Relaxed crystal structures

BeCdSn2P4 (I-4), relaxed in r2SCANh:
{"group": "I-4", "cell": {"a": 5.627, "c": 11.318}, "sites": [["Be", "2a", 0, 0, 0], ["Cd", "2c", 0, 0.5, 0.25], ["Sn", "2b", 0, 0, 0.5], ["Sn", "2d", 0, 0.5, 0.75], ["P", "8g", 0.2234, 0.2289, 0.8858]]}

Be8Cd7PbSn16P32 (P-4), relaxed in r2SCANh:
{"group": "P-4", "cell": {"a": 11.296, "c": 11.355}, "sites": [["Be", "4h", 0.0008, 0.2498, 0.2503], ["Be", "4h", 0.2472, 0.5012, 0.7469], ["Cd", "1a", 0, 0, 0], ["Cd", "2g", 0, 0.5, 0.9995], ["Cd", "4h", 0.2498, 0.7498, 0.4992], ["Pb", "1c", 0.5, 0.5, 0], ["Sn", "1b", 0, 0, 0.5], ["Sn", "1d", 0.5, 0.5, 0.5], ["Sn", "2g", 0, 0.5, 0.5003], ["Sn", "4h", 0.0008, 0.2499, 0.7496], ["Sn", "4h", 0.247, 0.4999, 0.2527], ["Sn", "4h", 0.2468, 0.7524, 0.0005], ["P", "4h", 0.1101, 0.6356, 0.3652], ["P", "4h", 0.1124, 0.1353, 0.3648], ["P", "4h", 0.1122, 0.8633, 0.1363], ["P", "4h", 0.1144, 0.3617, 0.1352], ["P", "4h", 0.1353, 0.3885, 0.6349], ["P", "4h", 0.1379, 0.6152, 0.8641], ["P", "4h", 0.3504, 0.3746, 0.8519], ["P", "4h", 0.3648, 0.6124, 0.6353]]}

Be8Cd7PbSn16P32 (P-4), relaxed in HSE06:
{"group": "P-4", "cell": {"a": 11.296, "c": 11.367}, "sites": [["Be", "4h", 0.0009, 0.2498, 0.2503], ["Be", "4h", 0.2472, 0.5012, 0.747], ["Cd", "1a", 0, 0, 0], ["Cd", "2g", 0, 0.5, 0.9996], ["Cd", "4h", 0.2498, 0.7498, 0.4992], ["Pb", "1c", 0.5, 0.5, 0], ["Sn", "1b", 0, 0, 0.5], ["Sn", "1d", 0.5, 0.5, 0.5], ["Sn", "2g", 0, 0.5, 0.5003], ["Sn", "4h", 0.0008, 0.2499, 0.7496], ["Sn", "4h", 0.2471, 0.5, 0.2528], ["Sn", "4h", 0.2469, 0.7524, 0.0005], ["P", "4h", 0.1097, 0.6357, 0.365], ["P", "4h", 0.1121, 0.1353, 0.3645], ["P", "4h", 0.1122, 0.863, 0.1365], ["P", "4h", 0.1144, 0.3614, 0.1355], ["P", "4h", 0.1353, 0.3888, 0.6351], ["P", "4h", 0.1381, 0.6151, 0.8639], ["P", "4h", 0.3503, 0.3748, 0.8518], ["P", "4h", 0.3648, 0.6122, 0.6355]]}

Be8Cd8Sn16BiP31 (P1), relaxed in r2SCANh:
{"group": "P1", "cell": {"a": 11.372, "b": 11.298, "c": 11.306, "alpha": 90.11, "beta": 90.01, "gamma": 89.88}, "sites": [["Be", "1a", 0, 0, 0], ["Be", "1a", 0.5018, 0.7513, 0.2528], ["Be", "1a", 0.0021, 0.5014, 0.5004], ["Be", "1a", 0.5192, 0.2696, 0.7338], ["Be", "1a", 0.0005, 0.5028, 0.0006], ["Be", "1a", 0.5025, 0.2515, 0.2517], ["Be", "1a", -0.0011, 0.0015, 0.4993], ["Be", "1a", 0.5019, 0.7516, 0.751], ["Cd", "1a", 0.2327, 0.2664, 0.0197], ["Cd", "1a", 0.7532, 0.0004, 0.2522], ["Cd", "1a", 0.2501, 0.7515, 0.5007], ["Cd", "1a", 0.7545, 0.5041, 0.7489], ["Cd", "1a", 0.2512, 0.7522, 0.0009], ["Cd", "1a", 0.7524, 0.5016, 0.2502], ["Cd", "1a", 0.2512, 0.2503, 0.5015], ["Cd", "1a", 0.7505, 0.0011, 0.7522], ["Sn", "1a", 0.0007, 0.2504, 0.7493], ["Sn", "1a", 0.2424, -0.0056, 0.7448], ["Sn", "1a", 0.5066, -0.0056, 0.01], ["Sn", "1a", 0.7521, 0.7496, 0.0009], ["Sn", "1a", 0.0015, 0.7512, 0.2506], ["Sn", "1a", 0.252, 0.5042, 0.2533], ["Sn", "1a", 0.5022, 0.5056, 0.4976], ["Sn", "1a", 0.7533, 0.2522, 0.4977], ["Sn", "1a", -0.0008, 0.7493, 0.7507], ["Sn", "1a", 0.2525, 0.5025, 0.7505], ["Sn", "1a", 0.5013, 0.5029, 0.0013], ["Sn", "1a", 0.7521, 0.2508, 0.0017], ["Sn", "1a", 0.0005, 0.2514, 0.2525], ["Sn", "1a", 0.2519, 0.0007, 0.2521], ["Sn", "1a", 0.5009, 0.0021, 0.5016], ["Sn", "1a", 0.7516, 0.752, 0.5007], ["Bi", "1a", 0.3858, 0.1545, 0.8633], ["P", "1a", 0.1118, 0.112, 0.611], ["P", "1a", 0.3869, 0.8621, 0.143], ["P", "1a", 0.1119, 0.3934, 0.8831], ["P", "1a", 0.8867, 0.8857, 0.1125], ["P", "1a", 0.6173, 0.8613, 0.8671], ["P", "1a", 0.8875, 0.6163, 0.3888], ["P", "1a", 0.6192, 0.1397, 0.1399], ["P", "1a", 0.3871, 0.6402, 0.3628], ["P", "1a", 0.1163, 0.6132, 0.1156], ["P", "1a", 0.389, 0.3705, 0.6338], ["P", "1a", 0.1149, 0.8896, 0.3863], ["P", "1a", 0.8877, 0.3869, 0.6112], ["P", "1a", 0.6163, 0.3646, 0.3646], ["P", "1a", 0.8872, 0.116, 0.8887], ["P", "1a", 0.6166, 0.6404, 0.6357], ["P", "1a", 0.3873, 0.6376, 0.8628], ["P", "1a", 0.1159, 0.613, 0.6152], ["P", "1a", 0.3878, 0.3693, 0.1426], ["P", "1a", 0.1122, 0.886, 0.8852], ["P", "1a", 0.8881, 0.3864, 0.1125], ["P", "1a", 0.6211, 0.3687, 0.8663], ["P", "1a", 0.8873, 0.1161, 0.3881], ["P", "1a", 0.616, 0.6399, 0.1368], ["P", "1a", 0.3874, 0.137, 0.3628], ["P", "1a", 0.1122, 0.1106, 0.1189], ["P", "1a", 0.387, 0.8641, 0.6375], ["P", "1a", 0.1167, 0.3898, 0.3865], ["P", "1a", 0.8863, 0.8866, 0.613], ["P", "1a", 0.6161, 0.8641, 0.3662], ["P", "1a", 0.8873, 0.6152, 0.8897], ["P", "1a", 0.6202, 0.1412, 0.6332]]}

SrBe8Cd7Sn16P32 (P-4), relaxed in r2SCANh:
{"group": "P-4", "cell": {"a": 11.31, "c": 11.367}, "sites": [["Sr", "1a", 0, 0, 0], ["Be", "4h", 0.0005, 0.2535, 0.2537], ["Be", "4h", 0.2505, 0.5014, 0.7497], ["Cd", "1c", 0.5, 0.5, 0], ["Cd", "2g", 0, 0.5, 0.0003], ["Cd", "4h", 0.2495, 0.2502, 0.5008], ["Sn", "1b", 0, 0, 0.5], ["Sn", "1d", 0.5, 0.5, 0.5], ["Sn", "2g", 0, 0.5, 0.5002], ["Sn", "4h", 0.0006, 0.2537, 0.7469], ["Sn", "4h", 0.25, 0.5008, 0.2506], ["Sn", "4h", 0.2531, 0.2542, 0.9988], ["P", "4h", 0.1113, 0.6344, 0.3661], ["P", "4h", 0.1126, 0.1348, 0.3645], ["P", "4h", 0.1154, 0.3623, 0.1358], ["P", "4h", 0.1277, 0.8487, 0.1496], ["P", "4h", 0.1358, 0.3906, 0.6345], ["P", "4h", 0.1385, 0.6146, 0.8649], ["P", "4h", 0.3641, 0.3886, 0.8632], ["P", "4h", 0.365, 0.6127, 0.635]]}

Be8Cd8Sn16SbP31 (P1), relaxed in r2SCANh:
{"group": "P1", "cell": {"a": 11.359, "b": 11.292, "c": 11.296, "alpha": 90.08, "beta": 89.99, "gamma": 89.91}, "sites": [["Be", "1a", 0, 0, 0], ["Be", "1a", 0.5013, 0.7506, 0.2522], ["Be", "1a", 0.0016, 0.5008, 0.5002], ["Be", "1a", 0.5138, 0.2649, 0.7382], ["Be", "1a", 0.0004, 0.5019, 0.0004], ["Be", "1a", 0.5019, 0.2511, 0.2513], ["Be", "1a", -0.001, 0.001, 0.4993], ["Be", "1a", 0.5014, 0.7508, 0.7507], ["Cd", "1a", 0.2382, 0.2617, 0.0135], ["Cd", "1a", 0.7527, 0.0001, 0.2517], ["Cd", "1a", 0.2499, 0.7505, 0.4998], ["Cd", "1a", 0.7535, 0.5029, 0.7489], ["Cd", "1a", 0.2509, 0.7514, 0.0004], ["Cd", "1a", 0.7518, 0.501, 0.25], ["Cd", "1a", 0.2511, 0.2502, 0.501], ["Cd", "1a", 0.7502, 0.0008, 0.7515], ["Sn", "1a", 0.0005, 0.2503, 0.7496], ["Sn", "1a", 0.2428, -0.0063, 0.7443], ["Sn", "1a", 0.5063, -0.0056, 0.0089], ["Sn", "1a", 0.7519, 0.7492, 0.0006], ["Sn", "1a", 0.0012, 0.7507, 0.2504], ["Sn", "1a", 0.2515, 0.5028, 0.2522], ["Sn", "1a", 0.5017, 0.5041, 0.4981], ["Sn", "1a", 0.7525, 0.2515, 0.4981], ["Sn", "1a", -0.001, 0.749, 0.7503], ["Sn", "1a", 0.2518, 0.5016, 0.7503], ["Sn", "1a", 0.5011, 0.5019, 0.001], ["Sn", "1a", 0.7516, 0.2505, 0.001], ["Sn", "1a", 0.0005, 0.2509, 0.2517], ["Sn", "1a", 0.2513, 0.0006, 0.2514], ["Sn", "1a", 0.5008, 0.0014, 0.5011], ["Sn", "1a", 0.7512, 0.7514, 0.5003], ["Sb", "1a", 0.3859, 0.1464, 0.8623], ["P", "1a", 0.112, 0.112, 0.6114], ["P", "1a", 0.3864, 0.8622, 0.1421], ["P", "1a", 0.1123, 0.3921, 0.8838], ["P", "1a", 0.8866, 0.8853, 0.1122], ["P", "1a", 0.6169, 0.8609, 0.8665], ["P", "1a", 0.8871, 0.6157, 0.3886], ["P", "1a", 0.6183, 0.1392, 0.139], ["P", "1a", 0.3868, 0.6385, 0.3623], ["P", "1a", 0.1158, 0.6126, 0.1153], ["P", "1a", 0.3882, 0.3692, 0.6346], ["P", "1a", 0.1146, 0.8892, 0.3859], ["P", "1a", 0.8874, 0.3862, 0.6112], ["P", "1a", 0.6158, 0.3637, 0.3645], ["P", "1a", 0.8869, 0.1155, 0.8884], ["P", "1a", 0.6161, 0.6397, 0.6354], ["P", "1a", 0.387, 0.6367, 0.8625], ["P", "1a", 0.1154, 0.6125, 0.6149], ["P", "1a", 0.3874, 0.368, 0.1415], ["P", "1a", 0.1122, 0.8859, 0.8851], ["P", "1a", 0.8876, 0.386, 0.1122], ["P", "1a", 0.6197, 0.3672, 0.8657], ["P", "1a", 0.887, 0.1157, 0.388], ["P", "1a", 0.6156, 0.6393, 0.1364], ["P", "1a", 0.387, 0.1364, 0.3624], ["P", "1a", 0.1128, 0.1111, 0.1176], ["P", "1a", 0.3868, 0.8633, 0.6369], ["P", "1a", 0.1161, 0.3892, 0.386], ["P", "1a", 0.8861, 0.8862, 0.6126], ["P", "1a", 0.6156, 0.8634, 0.3656], ["P", "1a", 0.887, 0.6146, 0.8892], ["P", "1a", 0.6187, 0.1405, 0.6336]]}

Be8Cd8Sn16AsP31 (P1), relaxed in r2SCANh:
{"group": "P1", "cell": {"a": 11.332, "b": 11.265, "c": 11.268, "alpha": 90.03, "beta": 90, "gamma": 89.97}, "sites": [["Be", "1a", 0, 0, 0], ["Be", "1a", 0.5005, 0.7503, 0.2507], ["Be", "1a", 0.0006, 0.5004, 0.5001], ["Be", "1a", 0.5051, 0.2553, 0.7456], ["Be", "1a", 0.0002, 0.5008, 0.0001], ["Be", "1a", 0.5007, 0.2504, 0.2505], ["Be", "1a", -0.0002, 0.0004, 0.4998], ["Be", "1a", 0.5005, 0.7505, 0.7502], ["Cd", "1a", 0.2456, 0.2542, 0.005], ["Cd", "1a", 0.7509, 0.0002, 0.2506], ["Cd", "1a", 0.2501, 0.7504, 0.5001], ["Cd", "1a", 0.7512, 0.5011, 0.7497], ["Cd", "1a", 0.2503, 0.7506, 0.0002], ["Cd", "1a", 0.7507, 0.5005, 0.25], ["Cd", "1a", 0.2503, 0.2501, 0.5003], ["Cd", "1a", 0.7502, 0.0003, 0.7506], ["Sn", "1a", 0.0002, 0.2502, 0.7498], ["Sn", "1a", 0.248, -0.0015, 0.7485], ["Sn", "1a", 0.5019, -0.0014, 0.0027], ["Sn", "1a", 0.7506, 0.7499, 0.0002], ["Sn", "1a", 0.0005, 0.7503, 0.2501], ["Sn", "1a", 0.2506, 0.5011, 0.2508], ["Sn", "1a", 0.5007, 0.5015, 0.4994], ["Sn", "1a", 0.7509, 0.2507, 0.4994], ["Sn", "1a", -0.0002, 0.7499, 0.7501], ["Sn", "1a", 0.2507, 0.5006, 0.7501], ["Sn", "1a", 0.5004, 0.5008, 0.0003], ["Sn", "1a", 0.7506, 0.2502, 0.0004], ["Sn", "1a", 0.0002, 0.2504, 0.2506], ["Sn", "1a", 0.2505, 0.0002, 0.2506], ["Sn", "1a", 0.5002, 0.0006, 0.5004], ["Sn", "1a", 0.7505, 0.7505, 0.5001], ["As", "1a", 0.3859, 0.1401, 0.8621], ["P", "1a", 0.1136, 0.1119, 0.6135], ["P", "1a", 0.3861, 0.8639, 0.1395], ["P", "1a", 0.1136, 0.3897, 0.8848], ["P", "1a", 0.8861, 0.8856, 0.112], ["P", "1a", 0.6151, 0.8617, 0.8651], ["P", "1a", 0.8863, 0.615, 0.3884], ["P", "1a", 0.6155, 0.1387, 0.1366], ["P", "1a", 0.3862, 0.6367, 0.362], ["P", "1a", 0.1148, 0.6121, 0.1147], ["P", "1a", 0.3866, 0.3661, 0.637], ["P", "1a", 0.1144, 0.8886, 0.3857], ["P", "1a", 0.8863, 0.3859, 0.6116], ["P", "1a", 0.6148, 0.3625, 0.3645], ["P", "1a", 0.8862, 0.1149, 0.8883], ["P", "1a", 0.6149, 0.6389, 0.6355], ["P", "1a", 0.3862, 0.6361, 0.862], ["P", "1a", 0.1147, 0.6121, 0.6146], ["P", "1a", 0.3865, 0.3657, 0.1394], ["P", "1a", 0.1137, 0.8877, 0.8854], ["P", "1a", 0.8864, 0.3858, 0.1119], ["P", "1a", 0.6161, 0.3636, 0.8649], ["P", "1a", 0.8862, 0.115, 0.3882], ["P", "1a", 0.6147, 0.6387, 0.1358], ["P", "1a", 0.3862, 0.1359, 0.362], ["P", "1a", 0.1136, 0.1114, 0.1157], ["P", "1a", 0.3861, 0.8644, 0.638], ["P", "1a", 0.1149, 0.3887, 0.3857], ["P", "1a", 0.886, 0.8858, 0.612], ["P", "1a", 0.6147, 0.8624, 0.3649], ["P", "1a", 0.8862, 0.6147, 0.8886], ["P", "1a", 0.6159, 0.139, 0.6348]]}

MgBe7Cd8Sn16P32 (P-4), relaxed in r2SCANh:
{"group": "P-4", "cell": {"a": 11.322, "c": 11.35}, "sites": [["Mg", "1a", 0, 0, 0], ["Be", "1c", 0.5, 0.5, 0], ["Be", "2g", 0, 0.5, 0.0003], ["Be", "4h", 0.25, 0.25, 0.4993], ["Cd", "4h", 0.0023, 0.2535, 0.2532], ["Cd", "4h", 0.25, 0.5, 0.7493], ["Sn", "1b", 0, 0, 0.5], ["Sn", "1d", 0.5, 0.5, 0.5], ["Sn", "2g", 0, 0.5, 0.4978], ["Sn", "4h", 0.0007, 0.2557, 0.7467], ["Sn", "4h", 0.2505, 0.5005, 0.2504], ["Sn", "4h", 0.2549, 0.2554, 0.9997], ["P", "4h", 0.1124, 0.6139, 0.8861], ["P", "4h", 0.1158, 0.3888, 0.1145], ["P", "4h", 0.1254, 0.1287, 0.8741], ["P", "4h", 0.1342, 0.861, 0.6146], ["P", "4h", 0.1356, 0.3645, 0.6111], ["P", "4h", 0.1387, 0.6348, 0.3864], ["P", "4h", 0.3619, 0.3649, 0.3857], ["P", "4h", 0.3884, 0.6091, 0.1153]]}

Be8Cd7ZnSn16P32 (P-4), relaxed in r2SCANh:
{"group": "P-4", "cell": {"a": 11.225, "c": 11.294}, "sites": [["Be", "4h", 0.0007, 0.2501, 0.2497], ["Be", "4h", 0.2526, 0.5001, 0.7525], ["Cd", "1a", 0, 0, 0], ["Cd", "2g", 0, 0.5, 0.0002], ["Cd", "4h", 0.2497, 0.7499, 0.4998], ["Zn", "1c", 0.5, 0.5, 0], ["Sn", "1b", 0, 0, 0.5], ["Sn", "1d", 0.5, 0.5, 0.5], ["Sn", "2g", 0, 0.5, 0.5002], ["Sn", "4h", 0.0001, 0.2503, 0.7501], ["Sn", "4h", 0.2517, 0.5002, 0.2483], ["Sn", "4h", 0.2518, 0.7477, 0.0005], ["P", "4h", 0.1113, 0.8643, 0.3638], ["P", "4h", 0.1128, 0.3645, 0.3635], ["P", "4h", 0.1143, 0.6383, 0.1361], ["P", "4h", 0.116, 0.1394, 0.1352], ["P", "4h", 0.1365, 0.6115, 0.6368], ["P", "4h", 0.1386, 0.386, 0.8642], ["P", "4h", 0.3641, 0.3885, 0.6359], ["P", "4h", 0.369, 0.6081, 0.8716]]}

CaBe8Cd7Sn16P32 (P-4), relaxed in r2SCANh:
{"group": "P-4", "cell": {"a": 11.287, "c": 11.354}, "sites": [["Ca", "1a", 0, 0, 0], ["Be", "4h", 0, 0.2525, 0.2527], ["Be", "4h", 0.2502, 0.5009, 0.7499], ["Cd", "1c", 0.5, 0.5, 0], ["Cd", "2g", 0, 0.5, 0.0002], ["Cd", "4h", 0.2497, 0.2502, 0.5005], ["Sn", "1b", 0, 0, 0.5], ["Sn", "1d", 0.5, 0.5, 0.5], ["Sn", "2g", 0, 0.5, 0.5003], ["Sn", "4h", 0.0003, 0.2522, 0.7479], ["Sn", "4h", 0.25, 0.5004, 0.2503], ["Sn", "4h", 0.2518, 0.2525, 0.9992], ["P", "4h", 0.1122, 0.1352, 0.3646], ["P", "4h", 0.1116, 0.6346, 0.3656], ["P", "4h", 0.115, 0.3621, 0.1358], ["P", "4h", 0.122, 0.8541, 0.1443], ["P", "4h", 0.1357, 0.3897, 0.6351], ["P", "4h", 0.1384, 0.6146, 0.8647], ["P", "4h", 0.3631, 0.3874, 0.8636], ["P", "4h", 0.3648, 0.6123, 0.6353]]}
